Relaxed structures: Fm-3m Ag(111) on P63/m Sr3GaN3(0001)

7 cells of Ag(111) on 1 of Sr3GaN3(0001), with [3-1-2] along [11-20]; the film is strained by −1.2% and −1.2% in the plane and +1.0% along its normal. The learned potential PET-MAD placed the film on the substrate, for up to three pairs of terminations. DFT then relaxed up to 6 Å on each side of the interface, with the rest of the substrate held and the rest of the film rigid, and the same atoms of each slab alone.

The interface (Ag35Ga9N27Sr27), relaxed in r2SCAN+rVV10:
98
Lattice="7.5487 0 0 -3.7743 6.5373 0 0 0 48" pbc="T T F"
Ga 3.77 2.177 7.024
N 2.725 0.563 7.188
N 5.687 2.08 7.191
Sr 0.81 2.263 7.174
N 2.894 3.886 7.191
Sr -2.224 4.703 7.176
Sr 1.408 6.108 7.173
Sr 2.437 0.483 9.824
Sr 5.912 1.869 9.825
N 0.778 2.618 9.799
Sr 2.974 4.186 9.825
Ga -0.002 4.359 9.789
N -1.901 4.553 9.799
N 1.117 5.906 9.8
N 2.675 0.616 12.516
N 5.677 2.008 12.516
Ga 3.774 2.179 12.516
Sr 0.797 2.339 12.516
N 2.971 3.913 12.516
Sr -2.147 4.678 12.516
Sr 1.35 6.058 12.516
Sr 2.424 0.479 15.217
Sr 5.922 1.86 15.217
N 0.804 2.625 15.217
Sr 2.977 4.199 15.217
Ga 0 4.358 15.217
N -1.903 4.529 15.217
N 1.099 5.921 15.217
N 2.675 0.616 17.917
N 5.677 2.008 17.917
Ga 3.774 2.179 17.917
Sr 0.797 2.339 17.917
N 2.971 3.913 17.917
Sr -2.147 4.678 17.917
Sr 1.35 6.058 17.917
Sr 2.424 0.479 20.618
Sr 5.922 1.86 20.618
N 0.804 2.625 20.618
Sr 2.977 4.199 20.618
Ga 0 4.358 20.618
N -1.903 4.529 20.618
N 1.099 5.921 20.618
N 2.675 0.616 23.318
N 5.677 2.008 23.318
Ga 3.774 2.179 23.318
Sr 0.797 2.339 23.318
N 2.971 3.913 23.318
Sr -2.147 4.678 23.318
Sr 1.35 6.058 23.318
Sr 2.445 0.486 26.003
Sr 5.907 1.871 26.002
N 0.786 2.619 26.016
Sr 2.976 4.178 26.003
Ga 0.001 4.357 26.016
N -1.897 4.547 26.015
N 1.115 5.906 26.014
N 2.716 0.591 28.624
N 5.683 2.052 28.619
N 2.931 3.893 28.627
Sr 0.756 2.275 28.663
Sr -2.178 4.745 28.663
Sr 1.428 6.053 28.663
Ga 3.778 2.18 28.759
Ag 2.674 0.837 31.09
Ag 5.494 1.895 31.093
Ag 3.173 3.807 31.097
Ag 0.005 0.001 31.522
Ag 0.567 2.821 31.686
Ag -1.601 4.642 31.684
Ag 1.058 5.614 31.689
Ag 3.78 2.169 33.449
Ag 5.939 0.359 33.873
Ag 1.137 1.213 33.867
Ag -1.103 3.08 33.929
Ag 1.661 4.028 33.932
Ag 4.273 4.943 33.868
Ag -0.538 5.943 33.935
Ag 4.319 0.606 36.237
Ag -0.534 1.54 36.237
Ag 2.162 2.474 36.237
Ag 4.858 3.407 36.237
Ag 0.005 4.341 36.237
Ag 2.701 5.275 36.237
Ag -2.151 6.209 36.237
Ag 2.706 0.916 38.61
Ag 5.402 1.85 38.61
Ag 0.549 2.784 38.61
Ag 3.245 3.718 38.61
Ag -1.608 4.652 38.61
Ag 1.088 5.585 38.61
Ag -3.764 6.519 38.61
Ag 5.939 0.295 40.995
Ag 1.086 1.229 40.995
Ag 3.782 2.163 40.995
Ag -1.071 3.096 40.995
Ag 1.625 4.03 40.995
Ag 4.321 4.964 40.995
Ag -0.531 5.898 40.995

The strained slab of Fm-3m Ag(111) alone (Ag35), relaxed in r2SCAN+rVV10:
35
Lattice="7.5487 0 0 -3.7743 6.5373 0 0 0 23.04" pbc="T T F"
Ag 2.703 0.928 6.767
Ag 5.401 1.859 6.766
Ag 0.548 2.794 6.76
Ag 3.247 3.729 6.766
Ag -1.609 4.664 6.76
Ag 1.088 5.598 6.762
Ag -3.765 6.53 6.765
Ag 5.94 0.305 9.155
Ag 1.088 1.238 9.156
Ag 3.784 2.173 9.155
Ag -1.066 3.106 9.153
Ag 1.627 4.042 9.152
Ag 4.322 4.977 9.155
Ag -0.529 5.906 9.151
Ag 4.321 0.618 11.521
Ag -0.532 1.552 11.521
Ag 2.164 2.486 11.521
Ag 4.86 3.42 11.521
Ag 0.007 4.354 11.521
Ag 2.703 5.288 11.521
Ag -2.15 6.222 11.521
Ag 2.708 0.928 13.894
Ag 5.404 1.862 13.894
Ag 0.551 2.796 13.894
Ag 3.247 3.73 13.894
Ag -1.606 4.664 13.894
Ag 1.09 5.598 13.894
Ag -3.762 6.532 13.894
Ag 5.941 0.307 16.28
Ag 1.088 1.241 16.28
Ag 3.784 2.175 16.28
Ag -1.069 3.109 16.28
Ag 1.627 4.043 16.28
Ag 4.323 4.977 16.28
Ag -0.53 5.911 16.28
